Relaxed surfaces of MgPtTe (F-43m)

Miller indices refer to the conventional cell with roughly a = 6.3 Å. A slab's termination, or an adsorbate's site, needn't be the most stable one. Unless it was free, the lattice is the bulk crystal's, which may come from another functional.

A (110) slab (7 Mg, 7 Pt and 7 Te atoms), relaxed in r2SCAN+rVV10:
21
Lattice="4.4766 0 0 0 6.3309 0 0 0 27.7499" pbc="T T F"
Te 0 6.249 7.018
Mg 0 3.026 7.305
Pt 2.238 1.518 7.403
Te 2.238 3.202 9.38
Mg 2.238 6.295 9.425
Pt 0 4.783 9.45
Te 0 0.054 11.635
Pt 2.238 1.638 11.633
Mg 0 3.215 11.641
Mg 2.238 0.06 13.875
Te 2.238 3.225 13.875
Pt 0 4.811 13.875
Te 0 0.054 16.115
Pt 2.238 1.638 16.117
Mg 0 3.215 16.109
Pt 0 4.783 18.3
Mg 2.238 6.295 18.325
Te 2.238 3.202 18.37
Pt 2.238 1.518 20.347
Mg 0 3.026 20.445
Te 0 6.249 20.732

A (100) slab (10 Mg, 10 Pt and 10 Te atoms), relaxed in r2SCAN+rVV10:
30
Lattice="6.3309 0 0 0 6.3309 0 0 0 30.1473" pbc="T T F"
Pt 1.583 4.748 7.824
Te 6.19 0.141 8.575
Te 3.307 3.025 8.575
Mg 3.202 0.036 8.928
Mg 6.295 3.13 8.928
Pt 1.583 1.583 10.395
Pt 4.748 4.748 10.397
Te 0.005 3.17 11.942
Mg 3.16 3.171 11.855
Mg 0.006 6.325 11.855
Te 3.16 6.327 11.942
Pt 4.748 1.583 13.498
Pt 1.583 4.748 13.512
Mg 3.168 0 15.074
Te 6.328 0 15.074
Te 3.168 3.165 15.074
Mg 6.328 3.165 15.074
Pt 1.583 1.583 16.635
Pt 4.748 4.748 16.649
Te 3.16 0.004 18.205
Te 0.005 3.161 18.205
Mg 0.006 0.005 18.293
Mg 3.16 3.16 18.293
Pt 4.748 1.583 19.751
Pt 1.583 4.748 19.752
Mg 6.295 3.201 21.22
Mg 3.202 6.295 21.22
Te 3.307 3.306 21.572
Te 6.19 6.19 21.572
Pt 1.583 1.583 22.323

A (331) slab (10 Mg, 10 Pt and 10 Te atoms), relaxed in r2SCAN+rVV10 with the first 12 atoms held:
30
Lattice="4.4766 0 0 2.2383 9.7566 0 0 0 28.1179" pbc="T T F"
Mg 4.477 4.108 11.517
Pt 2.238 2.568 11.88
Te 4.477 1.027 12.243
Mg 2.238 7.703 12.97
Pt 4.477 6.162 13.333
Te 2.238 4.622 13.696
Mg 2.238 1.541 14.422
Pt 0 0 14.785
Te 4.477 8.216 15.148
Mg 4.477 5.135 15.874
Pt 2.238 3.595 16.238
Te 4.477 2.054 16.601
Mg 4.477 2.905 7.527
Te 2.238 9.623 7.777
Pt 2.238 1.465 7.865
Mg 2.238 6.655 8.47
Pt 4.477 5.147 8.972
Te 2.238 3.621 9.357
Mg 2.238 0.414 10.176
Pt 2.238 8.698 10.456
Te 4.477 7.163 10.775
Mg 2.238 8.76 17.415
Pt 4.477 7.197 17.656
Te 2.238 5.675 17.988
Mg 2.238 2.403 18.777
Pt 4.477 1.023 19.083
Te 4.477 9.186 19.608
Mg 4.477 5.965 20.077
Pt 2.238 4.473 20.296
Te 4.477 3.124 20.99

A (111) slab (4 Mg, 4 Pt and 4 Te atoms), relaxed in r2SCAN+rVV10 with the first 6 atoms held:
12
Lattice="4.4766 0 0 -2.2383 3.8769 0 0 0 27.1131" pbc="T T F"
Mg 2.238 1.292 10.815
Pt 0 0 11.729
Te 0 2.585 12.643
Mg 0 0 14.47
Pt 0 2.585 15.384
Te 2.238 1.292 16.298
Mg 0 2.585 7.213
Pt 2.238 1.292 8.107
Te 0 0 8.997
Mg 0 2.585 18.225
Pt 2.238 1.292 18.971
Te 0 0 19.901
